Relaxed crystal structures

ZnInAlS4 (I-4), relaxed in r2SCAN+rVV10:
{"group": "I-4", "cell": {"a": 5.489, "c": 10.346}, "sites": [["Zn", "2a", 0, 0, 0], ["In", "2b", 0, 0, 0.5], ["Al", "2c", 0, 0.5, 0.25], ["S", "8g", 0.2369, 0.2415, 0.1367]]}

LiAlGeS4 (I-4), relaxed in r2SCAN+rVV10:
{"group": "I-4", "cell": {"a": 5.49, "c": 9.746}, "sites": [["Li", "2a", 0, 0, 0], ["Al", "2c", 0, 0.5, 0.25], ["Ge", "2b", 0, 0, 0.5], ["S", "8g", 0.2333, 0.2338, 0.3675]]}

ZnInAlS4 (P21/m), relaxed in r2SCAN+rVV10:
{"group": "P2_1/m", "cell": {"a": 6.53, "b": 3.759, "c": 12.143, "beta": 90.15}, "sites": [["In", "2e", 0.2573, 0.25, 0.4989], ["Zn", "2e", 0.5752, 0.25, 0.8129], ["Al", "2e", 0.0896, 0.75, 0.8076], ["S", "2e", 0.5849, 0.25, 0.6175], ["S", "2e", 0.083, 0.75, 0.6175], ["S", "2e", 0.9237, 0.25, 0.8658], ["S", "2e", 0.4077, 0.75, 0.8741]]}
